Relaxed crystal structures

Al3BO6 (Pnma), relaxed in r2SCAN+rVV10:
{"group": "Pbnm", "cell": {"a": 4.281, "b": 9.496, "c": 8.087}, "sites": [["Al", "8d", 0.9866, 0.6253, 0.4343], ["Al", "4c", 0.9712, 0.9094, 0.25], ["B", "4c", 0.4125, 0.7158, 0.25], ["O", "4c", 0.7484, 0.7168, 0.25], ["O", "4c", 0.2692, 0.5739, 0.25], ["O", "8d", 0.254, 0.7871, 0.1051], ["O", "8d", 0.7308, 0.9642, 0.0828]]}

GaAl(BO3)2 (R-3), relaxed in r2SCAN+rVV10:
{"group": "R-3", "cell": {"a": 4.513, "c": 13.914}, "sites": [["Al", "3a", 0, 0, 0], ["Ga", "3b", 0, 0, 0.5], ["B", "6c", 0, 0, 0.2518], ["O", "18f", 0.3096, 0.0094, 0.2518]]}

BeAl2O4 (Fd-3m), relaxed in r2SCAN+rVV10:
{"group": "Fd-3m", "origin": 2, "cell": {"a": 7.679}, "sites": [["Be", "8a", 0.125, 0.125, 0.125], ["Al", "16d", 0.5, 0.5, 0.5], ["O", "32e", 0.2545, 0.2545, 0.2545]]}

BeAl2SiO6 (Pnma), relaxed in r2SCAN+rVV10:
{"group": "Pbnm", "cell": {"a": 4.313, "b": 9.254, "c": 7.992}, "sites": [["Al", "8d", 0.9909, 0.6282, 0.4321], ["Si", "4c", 0.9724, 0.9044, 0.25], ["Be", "4c", 0.4247, 0.719, 0.25], ["O", "4c", 0.7849, 0.7223, 0.25], ["O", "4c", 0.282, 0.5571, 0.25], ["O", "8d", 0.2313, 0.7977, 0.0982], ["O", "8d", 0.7335, 0.9609, 0.0906]]}

Al2SiO5 (C2/c), relaxed in r2SCAN+rVV10:
{"group": "C2/c", "cell": {"a": 9.381, "b": 4.663, "c": 6.611, "beta": 111.9}, "sites": [["Si", "4a", 0, 0, 0], ["Al", "8f", 0.1333, 0.5096, 0.2269], ["O", "8f", 0.1805, 0.1433, 0.6451], ["O", "8f", 0.0817, 0.6742, 0.452], ["O", "4e", 0, 0.1869, 0.25]]}

MgAl2SiO6 (R3), relaxed in r2SCAN+rVV10:
{"group": "R3", "cell": {"a": 4.764, "c": 12.969}, "sites": [["Mg", "3a", 0, 0, 0.358], ["Si", "3a", 0, 0, 0.1491], ["Al", "3a", 0, 0, 0.642], ["Al", "3a", 0, 0, 0.8461], ["O", "9b", 0.2995, -0.0105, 0.2394], ["O", "9b", 0.6747, 0.9526, 0.7483]]}

BeAl2SiO6 (P21/c), relaxed in r2SCAN+rVV10:
{"group": "P2_1/n", "cell": {"a": 8.835, "b": 8.18, "c": 4.775, "beta": 100.74}, "sites": [["Al", "4e", -0.0077, 0.9035, 0.2613], ["Al", "4e", -0.0017, 0.2774, 0.2606], ["Si", "4e", 0.3108, 0.0856, 0.196], ["Be", "4e", 0.3049, 0.9051, 0.7008], ["O", "4e", 0.1177, 0.0866, 0.1241], ["O", "4e", 0.113, 0.9105, 0.628], ["O", "4e", 0.3863, 0.2421, 0.3825], ["O", "4e", 0.3839, 0.7581, 0.8852], ["O", "4e", 0.362, 0.0752, 0.8853], ["O", "4e", 0.3644, 0.9224, 0.3823]]}

BeAl2SiO6 (C2), relaxed in r2SCAN+rVV10:
{"group": "C2", "cell": {"a": 8.876, "b": 8.182, "c": 4.764, "beta": 100.59}, "sites": [["Al", "2a", 0, 0.903, 0], ["Al", "2a", 0, 0.2803, 0], ["Al", "2b", 0, 0.0963, 0.5], ["Al", "2b", 0, 0.7264, 0.5], ["Si", "4c", 0.3084, 0.0827, 0.9428], ["Be", "4c", 0.3081, 0.9013, 0.4538], ["O", "4c", 0.1183, 0.0833, 0.8781], ["O", "4c", 0.1116, 0.9079, 0.3715], ["O", "4c", 0.3831, 0.2387, 0.1288], ["O", "4c", 0.3878, 0.7533, 0.6409], ["O", "4c", 0.3646, 0.0741, 0.6361], ["O", "4c", 0.3619, 0.9213, 0.1325]]}
